Relaxed surfaces of LaPdSi3 (I4mm)

Miller indices refer to the conventional cell with roughly a = 4.4 Å, c = 9.7 Å. A slab's termination, or an adsorbate's site, needn't be the most stable one. Unless it was free, the lattice is the bulk crystal's, which may come from another functional.

A (001) slab (2 La, 2 Pd and 6 Si atoms), relaxed in RPBE with the first 6 atoms held:
10
Lattice="4.3916 0 0 0 4.3916 0 0 0 23.9906" pbc="T T F"
La 0 0 6.77
Si 2.196 2.196 7.486
Si 2.196 0 8.911
Si 0 2.196 8.911
Pd 0 0 10.023
La 2.196 2.196 11.467
Si 0 0 12.497
Si 2.196 0 13.872
Si 0 2.196 13.872
Pd 2.196 2.196 14.821

A (001) slab with H added as an adsorbate (1 H, 4 La, 4 Pd and 12 Si atoms), relaxed in RPBE with the first 12 atoms held:
21
Lattice="4.3916 4.3916 0 -4.3916 4.3916 0 0 0 23.9906" pbc="T T F"
Pd -2.196 2.196 6.672
Pd 2.196 2.196 6.672
Si 0 2.196 7.62
Si -2.196 4.392 7.62
Si 2.196 4.392 7.62
Si 0 6.587 7.62
Si 0 0 8.996
Si 0 4.392 8.996
La -2.196 2.196 10.023
La 2.196 2.196 10.023
Pd 0 0 11.467
Pd 0 4.392 11.467
Si 2.196 4.395 12.546
Si 0 2.196 12.581
Si -2.196 4.392 12.574
Si 0 6.587 12.581
Si -2.196 2.301 13.962
Si -2.196 6.481 13.965
La 0.2 4.39 14.793
La 4.192 4.39 14.793
H 2.196 4.393 15.995

A (001) slab with H added as an adsorbate (1 H, 4 La, 4 Pd and 12 Si atoms), relaxed in RPBE with the first 12 atoms held:
21
Lattice="4.3916 4.3916 0 -4.3916 4.3916 0 0 0 23.9906" pbc="T T F"
Pd -2.196 2.196 6.672
Pd 2.196 2.196 6.672
Si 0 2.196 7.62
Si -2.196 4.392 7.62
Si 2.196 4.392 7.62
Si 0 6.587 7.62
Si 0 0 8.996
Si 0 4.392 8.996
La -2.196 2.196 10.023
La 2.196 2.196 10.023
Pd 0 0 11.467
Pd 0 4.392 11.467
Si -0.018 2.197 12.575
Si -2.195 4.374 12.575
Si 2.208 4.377 12.593
Si -0.014 6.6 12.593
Si 2.165 2.165 13.933
Si -2.165 2.226 14.008
La 0.037 4.429 14.747
La 0.013 0.013 14.868
H 3.52 3.52 16.689

A (001) slab (4 La, 4 Pd and 12 Si atoms), relaxed in RPBE with the first 12 atoms held:
20
Lattice="4.3916 4.3916 0 -4.3916 4.3916 0 0 0 23.9906" pbc="T T F"
Pd -2.196 2.196 6.672
Pd 2.196 2.196 6.672
Si 0 2.196 7.62
Si -2.196 4.392 7.62
Si 2.196 4.392 7.62
Si 0 6.587 7.62
Si 0 0 8.996
Si 0 4.392 8.996
La -2.196 2.196 10.023
La 2.196 2.196 10.023
Pd 0 0 11.467
Pd 0 4.392 11.467
Si 0 2.196 12.585
Si -2.196 4.394 12.584
Si 2.196 4.394 12.585
Si 0 6.587 12.585
Si -2.196 2.196 14.01
Si 2.196 2.196 14.011
La 0 4.39 14.739
La 0 8.782 14.739
